Relaxed structures from a DFT study of the gas-phase oxidative addition Ru(C2H5)Cp(CO) + SiH4 → RuH(C2H5)(SiH3)Cp(CO)

They can include metastable forms and fragments. Learned potentials proposed many of the starting structures.

A free molecule (8 C, 14 H, 1 O, 1 Ru and 1 Si atoms, singlet), relaxed in ωB97X-D3(BJ):
25
pbc="F F F"
Ru 0.249 -0.035 -0.231
C -1.614 -1.094 -0.108
H -1.497 -1.83 0.704
H -1.8 -1.677 -1.023
C -2.817 -0.194 0.168
H -2.704 0.384 1.099
H -3.742 -0.791 0.267
H -2.986 0.532 -0.644
C -0.014 1.614 1.262
H -0.837 2.327 1.239
C 0.014 0.383 1.985
H -0.806 -0.031 2.57
C 1.273 -0.238 1.774
H 1.598 -1.191 2.189
C 2.048 0.62 0.924
H 3.075 0.445 0.605
C 1.255 1.763 0.611
H 1.566 2.604 -0.007
C -0.497 0.609 -1.792
O -0.973 1.023 -2.752
H 0.463 -1.557 -0.673
Si 1.869 -0.813 -1.768
H 2.865 -1.74 -1.156
H 1.351 -1.477 -2.994
H 2.662 0.361 -2.249
